Relaxed point defects in ZnBeSiO4 (R-3)

Each is one defect in a periodic cell, named by the atoms that it adds and removes. Nearby atoms may have rearranged, and its site needn't be the most stable one. Unless it was free, the lattice is the bulk crystal's, which may come from another functional.

Zn in place of one O atom (Be12O47Si12Zn13, charge -3, atomic moments summing to 0.7 μB), loosely relaxed in r2SCAN:
84
Lattice="6.5467 3.7797 -5.8929 -6.5467 3.7797 -5.8929 0 7.5595 5.8929" pbc="T T T"
O -1.816 6.384 -9.333
O 1.94 6.582 -9.335
O -0.028 9.683 -9.319
Be -1.445 5.456 -8.087
Be 2.562 7.363 -8.057
Be -1.031 9.882 -8.095
O 2.039 8.97 -7.885
Be 1.188 5.146 -6.61
O -1.938 6.209 -6.646
O 2.237 6.537 -6.614
Be -2.661 7.792 -6.634
Be 1.537 9.786 -6.584
O -0.192 9.99 -6.63
Zn -6.468 3.832 -5.916
O 0.195 5.256 -5.382
O -2.105 8.634 -5.415
O -2.058 3.883 -5.265
Si -1.426 5.384 -5.31
Si 2.703 7.416 -5.284
O 4.311 7.701 -5.274
O 1.969 8.878 -5.34
Si -1.176 9.979 -5.303
O -2.195 11.256 -5.256
Zn 5.584 6.104 -5.197
Zn -1.301 13.157 -5.244
Zn -4.096 4.14 -4.991
O 4.038 4.891 -4.762
O 0.397 12.231 -4.703
O -1.736 6.182 -3.932
O 2.181 6.753 -3.9
O -0.363 9.756 -3.912
O -0.231 2.538 -3.791
Zn 1.15 5.105 -3.718
Zn -2.683 7.898 -3.731
Zn 1.59 9.799 -3.697
O -4.227 10.262 -3.73
O 2.267 3.541 -3.477
Si 3.85 3.968 -3.461
Si -4.905 5.895 -3.469
O -4.567 7.539 -3.534
O 2.444 11.527 -3.381
Si 1.262 12.67 -3.431
O -2.381 3.644 -2.452
O 4.646 7.469 -2.452
Si -1.193 2.521 -2.447
Si 5.059 9.056 -2.447
Si -3.817 11.162 -2.389
O -2.234 11.609 -2.397
Zn -1.563 5.39 -2.155
Zn -1.096 10.064 -2.152
O 4.3 4.827 -2.125
Zn 2.729 7.302 -2.116
O 0.268 12.651 -2.099
O 0.405 5.402 -1.958
O -2.126 8.411 -1.948
O 1.719 8.979 -1.943
O -0.314 2.944 -1.184
O 4.276 9.659 -1.186
O -3.999 10.308 -1.053
Zn 1.377 2.007 -0.68
Zn 4.07 11.567 -0.687
O 2.248 3.876 -0.614
Si 1.224 5.16 -0.573
O -4.255 7.464 -0.589
Si -2.652 7.751 -0.562
Zn -5.474 9.114 -0.629
Si 1.464 9.792 -0.563
O 2.054 11.318 -0.588
O -1.907 6.292 -0.489
O 2.165 6.499 -0.456
O -0.164 9.947 -0.477
Be -1.481 5.373 0.732
Be -1.187 10.033 0.737
O 0.246 5.134 0.761
Be 2.721 7.342 0.772
O -2.171 8.603 0.775
O 1.972 8.944 0.757
O -1.963 6.143 2.116
Be 1.134 5.157 2.207
Be -2.503 7.795 2.217
Be 1.478 9.682 2.182
O 0.14 5.332 3.448
O 1.831 8.733 3.391
O -1.873 8.6 3.466

Zn in place of one Si atom (Be12O48Si11Zn13, charge -2), loosely relaxed in r2SCAN:
84
Lattice="6.5467 3.7797 -5.8929 -6.5467 3.7797 -5.8929 0 7.5595 5.8929" pbc="T T T"
O -1.912 6.335 -9.35
O -0.231 9.628 -9.357
O 1.985 6.572 -9.316
Be -1.544 5.443 -8.077
Be -1.062 9.917 -8.123
Be 2.65 7.271 -8.016
Be 1.018 5.136 -6.656
O -2.031 6.194 -6.695
Be -2.664 7.81 -6.673
O -0.173 10.016 -6.667
O 2.215 6.397 -6.613
Be 1.632 9.61 -6.648
O 0.033 5.274 -5.442
O -2.003 8.549 -5.425
O -1.948 3.715 -5.271
Si -1.647 5.336 -5.31
Si 2.613 7.313 -5.293
O 4.204 7.708 -5.294
O 1.799 8.721 -5.319
Si -1.165 9.935 -5.349
O -2.291 11.132 -5.319
Zn -3.879 3.394 -5.126
O -3.989 5.297 -5.134
Zn 5.493 6.25 -5.067
Zn -1.604 12.94 -5.109
O 0.348 12.752 -4.959
O 4.237 4.687 -4.942
O -1.791 6.116 -3.88
O 2.201 6.57 -3.909
O -0.352 9.975 -3.939
O -0.175 2.397 -3.711
Zn 0.906 5.074 -3.74
Zn -2.721 7.847 -3.747
Zn 1.592 9.738 -3.723
O 4.419 9.895 -3.714
O 2.238 3.618 -3.588
Si 3.835 3.981 -3.543
Zn -4.887 5.936 -3.531
O 2.268 11.549 -3.54
Si 1.148 12.747 -3.544
O -4.546 7.832 -3.434
Si -1.117 2.284 -2.358
Si 5.014 9.144 -2.363
Si -3.916 11.193 -2.387
O -2.251 3.433 -2.325
O 4.601 7.565 -2.334
O -2.315 11.546 -2.335
O 4.224 4.849 -2.193
Zn 2.716 7.183 -2.155
O 0.158 12.655 -2.225
Zn -1.846 5.309 -2.115
Zn -1.11 10.053 -2.142
O 1.888 8.986 -1.968
O -4.209 5.041 -1.924
O 0.219 5.148 -1.931
O -2.181 8.444 -1.923
O -0.288 2.277 -0.967
O 4.539 9.845 -0.98
O -4.328 10.387 -1.043
Zn -5.433 8.743 -0.918
Zn 3.774 11.659 -0.811
Zn 1.665 2.174 -0.748
O 1.887 11.301 -0.658
O 2.246 4.024 -0.622
Si 1.101 5.185 -0.573
Si -2.621 7.716 -0.553
Si 1.46 9.729 -0.593
O 1.942 6.585 -0.495
O -4.209 7.32 -0.528
O -0.156 9.728 -0.487
O -1.845 6.302 -0.449
Be 2.608 7.34 0.745
O 2.053 8.978 0.748
O 0.148 5.107 0.776
Be -1.553 5.364 0.779
O -2.226 8.595 0.794
Be -1.098 9.929 0.781
O 2.181 6.625 2.143
Be 1.096 5.243 2.187
Be -2.641 7.768 2.176
Be 1.525 9.725 2.171
O 0.076 5.458 3.435
O -1.955 8.45 3.431
O 1.883 8.847 3.432

Zn in place of one Si atom (Be12O48Si11Zn13, charge -1, atomic moments summing to 0.9 μB), loosely relaxed in r2SCAN:
84
Lattice="6.5467 3.7797 -5.8929 -6.5467 3.7797 -5.8929 0 7.5595 5.8929" pbc="T T T"
O -1.888 6.325 -9.331
O 1.987 6.56 -9.315
O -0.24 9.752 -9.34
Be -1.536 5.423 -8.068
Be -1.104 9.949 -8.079
Be 2.64 7.276 -8.018
Be 1.07 5.134 -6.655
O -2.019 6.174 -6.67
Be -2.65 7.799 -6.667
O -0.192 10.018 -6.653
O 2.24 6.401 -6.616
Be 1.577 9.613 -6.646
O 0.104 5.293 -5.421
O -2.005 8.542 -5.42
O -1.926 3.742 -5.293
Si -1.538 5.333 -5.321
Si 2.621 7.331 -5.302
O 4.208 7.737 -5.3
O 1.79 8.728 -5.324
Si -1.173 9.933 -5.329
O -2.302 11.123 -5.296
Zn -3.845 3.391 -5.113
O -4.238 5.243 -5.12
Zn 5.477 6.278 -5.09
Zn -1.631 12.929 -5.096
O 4.303 4.683 -4.923
O 0.318 12.733 -4.925
O -1.843 6.078 -3.91
O 2.229 6.581 -3.916
O -0.358 9.947 -3.924
O -0.177 2.417 -3.718
Zn 0.995 5.058 -3.728
Zn -2.668 7.835 -3.745
Zn 1.588 9.735 -3.72
O 4.45 9.911 -3.71
O 2.281 3.595 -3.58
O -4.541 7.779 -3.569
Si 3.875 3.973 -3.533
Zn -4.925 5.923 -3.518
O 2.267 11.54 -3.545
Si 1.147 12.737 -3.529
Si -1.136 2.311 -2.376
O -2.267 3.468 -2.353
Si 5.026 9.138 -2.362
Si -3.922 11.169 -2.37
O 4.573 7.573 -2.308
O -2.326 11.54 -2.33
O 4.272 4.844 -2.186
O 0.171 12.641 -2.197
Zn -1.775 5.312 -2.121
Zn 2.69 7.199 -2.15
Zn -1.11 10.055 -2.136
O 1.894 8.995 -1.965
O -4.297 5.032 -1.943
O 0.243 5.167 -1.95
O -2.23 8.455 -1.948
O -0.313 2.324 -0.982
O 4.597 9.862 -0.976
O -4.335 10.38 -1.018
Zn 1.635 2.191 -0.798
Zn -5.48 8.779 -0.844
Zn 3.814 11.658 -0.798
O 2.257 4.019 -0.647
Si 1.115 5.183 -0.583
O -4.244 7.328 -0.573
Si -2.659 7.721 -0.568
Si 1.473 9.729 -0.586
O 1.919 11.296 -0.634
O -1.862 6.316 -0.467
O 1.952 6.578 -0.485
O -0.149 9.731 -0.491
O 0.148 5.109 0.759
Be -1.557 5.388 0.772
Be 2.608 7.322 0.759
O -2.252 8.609 0.771
O 2.051 8.961 0.753
Be -1.094 9.931 0.771
Be 1.066 5.243 2.158
O 2.188 6.568 2.165
Be -2.646 7.776 2.175
Be 1.529 9.712 2.165
O 0.096 5.378 3.426
O -1.97 8.477 3.424
O 1.865 8.816 3.418

Be in place of one O atom (Be13O47Si12Zn12, charge +2), loosely relaxed in r2SCAN:
84
Lattice="6.5467 3.7797 -5.8929 -6.5467 3.7797 -5.8929 0 7.5595 5.8929" pbc="T T T"
O 1.967 6.524 -9.447
O -0.093 9.633 -9.356
O -1.853 6.307 -9.347
Be -1.518 5.405 -8.102
Be 2.602 7.175 -8.14
Be -1.104 9.901 -8.114
Be 1.079 5.116 -6.718
O -2.032 6.178 -6.665
O 2.162 6.513 -6.717
Be -2.67 7.794 -6.707
O -0.229 10.038 -6.661
Be 1.371 9.939 -6.439
O 1.845 8.858 -5.468
O 0.111 5.264 -5.449
Si 2.59 7.407 -5.378
O -2.042 8.538 -5.438
Si -1.476 5.431 -5.334
O 4.183 7.742 -5.311
Si -1.213 9.936 -5.321
O -2.323 11.124 -5.27
Zn -4.273 3.8 -5.195
Zn 5.385 6.268 -5.081
Zn -1.665 12.929 -5.12
O -2.205 3.978 -4.967
O 0.274 12.652 -4.954
O 4.266 4.677 -4.926
O 2.11 6.711 -3.987
O -1.854 6.135 -3.86
O -0.352 9.881 -3.947
Zn 1.136 5.01 -3.826
Si -5.057 5.925 -3.8
Zn -2.844 8.048 -3.782
O -0.234 2.47 -3.702
O -4.653 7.509 -3.716
Zn 1.605 9.667 -3.685
O 4.456 9.913 -3.733
O -4.304 10.235 -3.687
O 2.299 3.534 -3.563
O 2.259 11.487 -3.584
Si 1.138 12.681 -3.585
Si 3.886 3.93 -3.539
Be -2.573 4.733 -3.335
O -4.088 5.081 -2.757
O -2.277 3.582 -2.358
O 4.59 7.512 -2.417
Si 5.03 9.096 -2.42
Si -3.92 11.162 -2.36
Si -1.165 2.374 -2.346
O -2.326 11.54 -2.311
O 4.289 4.829 -2.206
Zn 2.688 7.213 -2.172
Zn -1.062 10.106 -2.168
O 0.181 12.615 -2.229
Zn -0.917 6.617 -2.127
O 0.383 5.262 -2.026
O -2.081 8.343 -1.986
O 1.689 8.924 -1.91
O -0.347 2.4 -0.957
O 4.591 9.792 -1.024
O -4.262 10.382 -0.969
Zn -5.549 8.933 -0.834
Zn 3.829 11.582 -0.808
O 2.245 3.9 -0.656
O -4.288 7.428 -0.72
Zn 1.548 2.064 -0.59
Si 1.177 5.131 -0.598
O 1.923 11.285 -0.634
O -1.899 6.355 -0.465
O 2.037 6.506 -0.481
Si -2.699 7.759 -0.539
Si 1.373 9.743 -0.533
O -0.26 9.916 -0.425
O 0.157 5.085 0.704
Be -1.571 5.38 0.72
Be 2.594 7.302 0.768
O -2.3 8.662 0.769
O 1.937 8.919 0.785
Be -1.206 9.955 0.845
Be 1.032 5.161 2.115
Be -2.652 7.785 2.194
Be 1.477 9.68 2.223
O 0.109 5.309 3.378
O -2.028 8.552 3.446
O 1.802 8.778 3.503

Be in place of one O atom (Be13O47Si12Zn12, charge +4), loosely relaxed in r2SCAN:
84
Lattice="6.5467 3.7797 -5.8929 -6.5467 3.7797 -5.8929 0 7.5595 5.8929" pbc="T T T"
Be 0.114 7.645 -10.644
O -1.9 6.227 -9.247
O 2.123 6.648 -9.239
O 0.17 5.217 -8.002
Be -1.569 5.335 -8.007
Be 2.732 7.317 -7.963
O -2.16 8.624 -8.004
Be -1.39 10.025 -7.761
Be 1.488 9.754 -6.689
O -0.248 10.034 -6.661
Be 1.022 5.283 -6.553
O -2.207 6.11 -6.635
O 2.238 6.511 -6.591
Be -2.662 7.763 -6.577
O 1.818 8.856 -5.404
O -1.893 3.738 -5.291
Si -1.655 5.335 -5.304
O -0.036 5.517 -5.258
Zn 5.416 6.414 -5.277
Si 2.584 7.438 -5.269
O -1.973 8.49 -5.32
Si -1.14 9.9 -5.262
O -2.291 11.073 -5.309
O 4.191 7.803 -5.239
Zn -1.807 12.898 -5.069
O -5.248 5.028 -4.765
O 0.283 13.51 -4.814
O 5.11 4.525 -4.684
O -2.657 5.864 -4.015
O 2.227 6.651 -3.907
O -0.289 10.052 -3.914
O -0.109 2.484 -3.724
O 2.476 3.696 -3.689
Zn 1.093 5.057 -3.739
Zn -3.035 8.413 -3.726
Zn 1.651 9.824 -3.745
O 4.417 9.985 -3.693
O -4.269 10.192 -3.686
O 2.157 11.692 -3.668
Si -4.342 5.859 -3.632
O -4.738 7.426 -3.639
Si 4.064 3.944 -3.449
Si 1.128 12.93 -3.431
Si -1.108 2.381 -2.412
O 4.55 7.57 -2.368
Si 4.995 9.169 -2.374
Si -3.879 11.149 -2.358
O -2.197 3.598 -2.281
O -2.279 11.454 -2.288
O -4.434 5.183 -2.151
Zn -1.636 5.423 -2.101
Zn 2.569 7.316 -2.144
Zn -1.022 9.988 -2.127
O 0.285 5.176 -1.979
O -2.278 8.474 -1.988
O 2.024 9.17 -1.963
O -0.275 2.274 -1.022
O 4.657 9.9 -0.954
O -4.395 10.5 -0.955
Zn 3.782 11.642 -0.916
Zn 1.654 2.124 -0.807
Zn -5.579 8.95 -0.779
O 2.248 3.963 -0.575
Si 1.117 5.168 -0.584
O -4.355 7.458 -0.627
Si -2.743 7.778 -0.603
Si 1.54 9.813 -0.558
O -1.951 6.371 -0.47
O 1.959 6.558 -0.477
O -0.077 9.737 -0.484
O 1.929 11.425 -0.507
O 0.111 5.055 0.739
O -2.331 8.701 0.727
O 2.155 8.991 0.748
Be -1.599 5.476 0.784
Be 2.61 7.299 0.755
Be -0.972 9.966 0.767
Zn -3.589 10.487 0.793
Be -2.698 7.856 2.146
Be 1.648 9.75 2.15
Be 0.936 5.053 2.152
O 0.071 5.317 3.417
O -2.033 8.598 3.377
O 1.947 8.818 3.386

Be in place of one O atom (Be13O47Si12Zn12, charge -2), loosely relaxed in r2SCAN:
84
Lattice="6.5467 3.7797 -5.8929 -6.5467 3.7797 -5.8929 0 7.5595 5.8929" pbc="T T T"
O 2.093 6.612 -9.417
O -1.813 6.441 -9.339
O -0.235 9.773 -9.137
Be 2.666 7.387 -8.16
Be -1.438 5.477 -8.101
Be -1.172 9.942 -7.942
Be 1.575 9.749 -6.762
Be 1.193 5.176 -6.681
O -1.945 6.181 -6.662
O 2.247 6.547 -6.687
Be -2.671 7.73 -6.575
O -0.202 9.986 -6.595
Zn -6.357 4.037 -5.841
O 1.975 8.87 -5.487
Zn -4.013 3.882 -5.362
O 0.188 5.266 -5.433
O -1.994 3.81 -5.285
Si -1.435 5.339 -5.334
Si 2.671 7.402 -5.337
O -2.063 8.55 -5.346
Si -1.165 9.913 -5.268
O -2.242 11.145 -5.255
O 4.286 7.677 -5.225
Zn -1.56 12.958 -5.072
Zn 5.499 6.105 -5.05
O 0.371 12.631 -4.885
O 3.919 4.937 -4.703
O -1.851 6.091 -3.958
O 2.065 6.794 -3.951
O -0.296 9.878 -3.905
O -0.181 2.483 -3.762
Zn 1.131 5.068 -3.765
Zn 1.665 9.773 -3.789
O -4.272 10.28 -3.771
Si -5.205 6.082 -3.668
Zn -2.735 7.837 -3.68
O 4.505 9.913 -3.685
O -4.627 7.641 -3.463
O 2.377 11.569 -3.541
Si 1.273 12.78 -3.539
O 2.239 3.517 -3.434
Si 3.794 3.994 -3.411
O -2.207 11.616 -2.456
Si -1.054 2.436 -2.367
Si -3.804 11.166 -2.433
O -2.213 3.595 -2.294
O -4.483 5.231 -2.328
O 4.546 7.554 -2.289
Si 5.034 9.112 -2.339
Zn -1.573 5.418 -2.159
Zn 2.629 7.262 -2.163
O 0.285 12.716 -2.205
Zn -1.092 10.054 -2.136
O 4.197 4.83 -2.046
O 0.382 5.243 -1.961
O -2.011 8.323 -1.956
O 1.856 9.05 -1.975
O -3.891 10.167 -1.172
O -0.059 2.603 -1.094
O 4.505 9.788 -0.97
Zn -5.366 8.987 -0.776
Si 1.178 5.124 -0.553
O -4.201 7.407 -0.647
Si -2.595 7.714 -0.564
Si 1.521 9.815 -0.58
O 2.077 11.354 -0.629
Zn 4.087 11.694 -0.631
O 2.196 3.805 -0.499
O 2.109 6.461 -0.488
O -0.109 9.905 -0.485
O -1.897 6.244 -0.449
Be 1.352 2.412 -0.274
Be 2.664 7.306 0.745
O 2.046 8.954 0.737
O 0.201 5.145 0.781
Be -1.518 5.351 0.794
O -2.135 8.576 0.768
Be -1.118 9.979 0.755
Be 1.102 5.242 2.21
Be -2.537 7.824 2.216
Be 1.501 9.64 2.245
O 1.841 8.704 3.442
O 0.113 5.387 3.48
O -1.879 8.582 3.48

Be in place of one O atom (Be13O47Si12Zn12, charge -4), loosely relaxed in r2SCAN:
84
Lattice="6.5467 3.7797 -5.8929 -6.5467 3.7797 -5.8929 0 7.5595 5.8929" pbc="T T T"
O -1.84 6.371 -9.333
O 2.128 6.428 -9.319
O -0.294 10.135 -9.079
Be -1.44 5.429 -8.105
Be 2.566 7.339 -8.131
O 1.888 8.874 -8.014
Be -1.207 10.028 -7.915
Be 1.173 5.145 -6.67
O -1.919 6.197 -6.681
Be 1.501 9.732 -6.663
O 2.297 6.457 -6.644
Be -2.678 7.79 -6.638
O -0.261 9.926 -6.552
O -1.937 3.8 -5.353
Si -1.425 5.35 -5.354
O 0.2 5.283 -5.418
O -2.128 8.553 -5.352
O 1.917 8.755 -5.407
Zn -3.9 3.899 -5.254
Si 2.716 7.339 -5.308
Be -5.87 4.502 -5.187
Zn 5.715 6.115 -5.19
O 4.313 7.653 -5.237
Si -1.207 9.898 -5.237
O -2.239 11.169 -5.198
Zn -1.439 12.995 -5.114
O 4.11 4.829 -4.825
O 0.375 12.397 -4.82
O -1.818 6.074 -3.966
O 2.196 6.655 -3.927
O -0.357 9.761 -3.867
Zn 1.605 9.741 -3.803
O -4.228 10.178 -3.756
Zn 1.099 5.039 -3.733
O -4.663 7.345 -3.65
Zn -2.824 7.756 -3.719
O 4.537 9.904 -3.686
O 2.273 3.524 -3.523
Si 3.856 3.978 -3.487
Si -5.358 5.751 -3.541
O 2.389 11.454 -3.454
Si 1.259 12.655 -3.511
Si -1.178 2.546 -2.503
O -2.363 3.681 -2.489
Si -3.812 11.1 -2.441
O -2.224 11.569 -2.417
Si 5.056 9.128 -2.315
O 4.468 7.619 -2.155
O 0.26 12.642 -2.162
O 4.244 4.84 -2.133
Zn -1.56 5.407 -2.131
Zn 2.584 7.233 -2.137
Zn -1.177 9.961 -2.134
O 0.402 5.461 -1.979
O -2.135 8.271 -1.973
O 1.833 9.019 -1.995
O -0.247 3.002 -1.314
O -3.975 10.177 -1.146
O 4.511 9.884 -0.979
Zn 1.486 2.057 -0.714
O 2.254 3.94 -0.669
Zn 3.977 11.744 -0.741
Si 1.174 5.153 -0.565
O -4.258 7.308 -0.592
Si -2.715 7.667 -0.563
Si 1.487 9.767 -0.608
O 2.015 11.31 -0.616
O -0.14 9.819 -0.531
Zn -5.857 10.19 -0.477
O -1.881 6.243 -0.434
O 2.087 6.51 -0.437
O 2.016 8.934 0.714
Be -1.143 9.924 0.691
O 0.212 5.095 0.782
Be -1.496 5.33 0.794
Be 2.68 7.277 0.785
O -2.19 8.56 0.75
O -0.219 10.03 2.037
Be 1.499 9.643 2.144
Be -2.554 7.796 2.199
Be 1.068 4.996 2.27
O 1.845 8.671 3.313
O -1.908 8.636 3.444
O 0.13 5.386 3.533

Be in place of one O atom (Be13O47Si12Zn12, charge +3, atomic moments summing to 0.5 μB), relaxed in r2SCAN:
84
Lattice="6.5467 3.7797 -5.8929 -6.5467 3.7797 -5.8929 0 7.5595 5.8929" pbc="T T T"
O 1.963 6.442 -9.385
O -1.864 6.307 -9.333
O -0.115 9.66 -9.343
Be -1.546 5.396 -8.093
Be 2.616 7.131 -8.13
Be -1.134 9.922 -8.094
Be 1.086 5.122 -6.707
O -2.062 6.186 -6.664
O 2.172 6.51 -6.713
Be -2.658 7.817 -6.696
O -0.238 10.075 -6.654
Be 1.339 9.963 -6.39
O 1.826 8.853 -5.479
O 0.132 5.298 -5.441
Si 2.59 7.414 -5.381
O -2.026 8.551 -5.434
Si -1.452 5.466 -5.348
O 4.179 7.77 -5.332
Si -1.22 9.962 -5.312
O -2.331 11.142 -5.265
Zn 5.365 6.288 -5.075
Zn -1.684 12.953 -5.121
O -2.107 3.98 -4.972
O 4.272 4.689 -4.906
O 0.257 12.646 -4.947
O 2.116 6.724 -3.986
O -1.862 6.129 -3.868
O -0.354 9.908 -3.942
Zn 1.148 5.025 -3.818
Zn -2.84 8.074 -3.794
O -0.216 2.455 -3.686
Si -5.093 6.031 -3.722
O -4.661 7.582 -3.651
Zn 1.59 9.622 -3.685
O 4.424 9.934 -3.74
O -4.316 10.251 -3.715
O 2.224 11.449 -3.598
Si 1.084 12.622 -3.558
O 2.298 3.542 -3.534
Si 3.887 3.938 -3.525
Be -2.587 4.752 -3.345
O -4.104 5.064 -2.873
O -2.287 3.58 -2.381
O 4.582 7.531 -2.423
Si 4.998 9.119 -2.425
Si -3.931 11.153 -2.38
Si -1.175 2.364 -2.345
O -2.345 11.527 -2.28
O 4.286 4.844 -2.194
Zn 2.694 7.202 -2.175
Zn -1.043 10.125 -2.162
O 0.145 12.577 -2.204
Zn -0.906 6.623 -2.134
O 0.374 5.253 -2.02
O -2.085 8.354 -1.997
O 1.717 8.92 -1.914
O 4.571 9.814 -1.026
O -4.332 10.348 -1.027
O -0.364 2.37 -0.949
Zn -5.643 8.897 -0.855
Zn 3.845 11.614 -0.786
Zn 1.549 2.149 -0.743
O -4.308 7.431 -0.732
O 2.25 3.931 -0.611
Si 1.165 5.16 -0.589
Si -2.725 7.78 -0.566
O 1.934 11.299 -0.636
O 2.025 6.529 -0.486
Si 1.417 9.749 -0.547
O -1.88 6.415 -0.446
O -0.221 9.888 -0.433
O 0.146 5.106 0.708
Be -1.578 5.405 0.718
O -2.386 8.762 0.737
Zn -3.738 10.503 0.729
Be 2.593 7.323 0.757
O 1.968 8.938 0.781
Be -1.088 9.966 0.849
Be 1.014 5.232 2.111
Be -2.704 7.756 2.223
Be 1.5 9.685 2.203
O 0.074 5.354 3.356
O -2.065 8.564 3.43
O 1.803 8.771 3.48

Be in place of one O atom (Be13O47Si12Zn12, charge -1, atomic moments summing to 0.6 μB), loosely relaxed in r2SCAN:
84
Lattice="6.5467 3.7797 -5.8929 -6.5467 3.7797 -5.8929 0 7.5595 5.8929" pbc="T T T"
O -1.814 6.388 -9.357
O 2.037 6.635 -9.358
O -0.02 9.713 -9.327
Be -1.445 5.47 -8.095
Be -1.033 9.887 -8.082
Be 2.634 7.344 -8.049
Be 1.174 5.141 -6.661
O -1.934 6.198 -6.654
Be -2.649 7.73 -6.654
O 2.245 6.513 -6.628
Be 1.551 9.736 -6.591
O -0.199 9.985 -6.63
O 0.191 5.241 -5.422
O -2.119 8.584 -5.417
Si -1.424 5.373 -5.314
Si 2.674 7.39 -5.289
O 4.281 7.737 -5.289
O 1.919 8.836 -5.335
Si -1.2 9.935 -5.313
O -2.263 11.18 -5.259
O -2.072 3.881 -5.233
Zn -1.506 13.011 -5.162
Zn 5.565 6.292 -5.079
Zn -4.127 4.248 -5.045
O 0.39 12.582 -4.862
O 4.19 4.878 -4.836
O -1.712 6.169 -3.924
O 2.21 6.694 -3.9
O -0.363 9.867 -3.924
O -0.196 2.528 -3.734
Zn 1.098 5.102 -3.732
Zn -2.655 7.868 -3.706
Zn 1.592 9.78 -3.685
O 4.557 9.917 -3.728
O -4.334 10.369 -3.656
O 2.305 3.59 -3.579
Si 3.886 3.997 -3.513
Si -4.896 5.926 -3.487
O -4.551 7.569 -3.516
O 2.373 11.557 -3.485
Si 1.264 12.77 -3.511
Si -1.126 2.433 -2.382
O 4.636 7.473 -2.437
Si 5.06 9.055 -2.408
O -2.277 11.628 -2.377
O -2.257 3.594 -2.278
Si -3.872 11.255 -2.321
O 0.265 12.68 -2.184
O 4.293 4.824 -2.144
Zn -1.591 5.408 -2.149
Zn 2.723 7.236 -2.103
Zn -1.107 10.098 -2.145
O -4.458 5.192 -2.032
O 0.363 5.193 -1.942
O -2.174 8.469 -1.931
O 1.763 8.95 -1.931
Be 1.443 2.302 -1.069
O -0.154 2.536 -1.056
O 4.381 9.659 -1.08
O -4.16 10.438 -0.968
O 2.186 3.723 -0.676
Zn -5.367 8.943 -0.748
Zn 4.001 11.566 -0.719
Si 1.198 5.068 -0.561
O -4.204 7.399 -0.567
Si 1.451 9.773 -0.564
O 2.039 11.301 -0.631
O -1.831 6.324 -0.473
Si -2.608 7.756 -0.54
O -0.172 9.935 -0.466
O 2.126 6.405 -0.44
Zn 0.117 0.124 -0.084
O 0.232 5.049 0.786
Be -1.5 5.397 0.761
Be 2.647 7.306 0.797
O -2.166 8.615 0.797
O 1.972 8.936 0.773
Be -1.195 10.041 0.762
Be 1.128 5.175 2.231
Be -2.548 7.809 2.211
Be 1.506 9.735 2.169
O 0.143 5.322 3.486
O -1.902 8.565 3.478
O 1.86 8.919 3.539

Be in place of one O atom (Be13O47Si12Zn12, charge -3, atomic moments summing to 0.6 μB), loosely relaxed in r2SCAN:
84
Lattice="6.5467 3.7797 -5.8929 -6.5467 3.7797 -5.8929 0 7.5595 5.8929" pbc="T T T"
O -1.818 6.447 -9.354
O 2.026 6.569 -9.317
O -0.086 9.695 -9.307
Be -1.408 5.495 -8.104
Be 2.621 7.357 -8.053
Be -1.059 9.884 -8.065
O 0.284 5.132 -7.995
Be 1.202 5.16 -6.607
O -1.931 6.181 -6.638
O 2.22 6.562 -6.607
Be -2.651 7.733 -6.593
Be 1.556 9.82 -6.647
O -0.204 9.952 -6.625
O 0.193 5.23 -5.377
O -2.13 8.592 -5.376
O 2.022 8.934 -5.405
Si -1.43 5.341 -5.299
Si 2.688 7.443 -5.285
O 4.314 7.662 -5.256
Si -1.184 9.935 -5.3
O -2.218 11.203 -5.262
O -2.073 3.853 -5.243
Zn 5.453 5.96 -5.19
Zn -1.377 13.08 -5.206
Zn -4.208 4.078 -5.096
O 0.365 12.321 -4.701
O 3.739 5.018 -4.598
O -1.761 6.131 -3.922
O 2.048 6.901 -3.888
O -0.355 9.763 -3.916
O -0.218 2.474 -3.838
Zn 1.209 5.14 -3.744
Zn -2.685 7.842 -3.692
Zn 1.6 9.758 -3.718
O 4.565 9.891 -3.744
O -4.287 10.355 -3.708
O -4.582 7.537 -3.585
Si -4.975 5.898 -3.548
O 2.2 3.495 -3.376
Si 3.771 3.985 -3.395
O 2.42 11.51 -3.424
Si 1.278 12.689 -3.437
Si -1.122 2.453 -2.458
O -2.199 11.662 -2.472
O 4.62 7.478 -2.394
Si 5.066 9.06 -2.402
Si -3.777 11.212 -2.373
O -2.273 3.604 -2.325
Zn -1.118 10.066 -2.156
O -4.47 5.208 -2.086
Zn -1.553 5.401 -2.134
Zn 2.71 7.286 -2.101
O 4.265 4.802 -2.047
O 0.411 5.337 -1.959
O -2.055 8.353 -1.954
O 1.777 8.998 -1.928
O -0.042 2.753 -1.3
Be 1.446 2.378 -1.189
O 4.358 9.704 -1.109
O -3.822 10.276 -1.094
O 2.201 3.745 -0.644
Si 1.21 5.101 -0.567
O -4.267 7.51 -0.639
Si -2.659 7.743 -0.57
Zn -5.446 9.292 -0.597
Si 1.485 9.819 -0.563
O 2.086 11.336 -0.588
Zn 4.149 11.667 -0.605
O -1.938 6.267 -0.463
O -0.149 9.964 -0.499
O 2.173 6.42 -0.445
Zn 0.047 0.151 -0.009
Be -1.195 10.006 0.715
O 0.236 5.103 0.761
Be -1.504 5.344 0.757
Be 2.698 7.317 0.775
O -2.166 8.585 0.762
O 1.979 8.948 0.769
Be 1.113 5.151 2.219
Be -2.518 7.778 2.208
Be 1.449 9.665 2.175
O -1.864 8.573 3.421
O 0.145 5.314 3.464
O 1.866 8.82 3.551
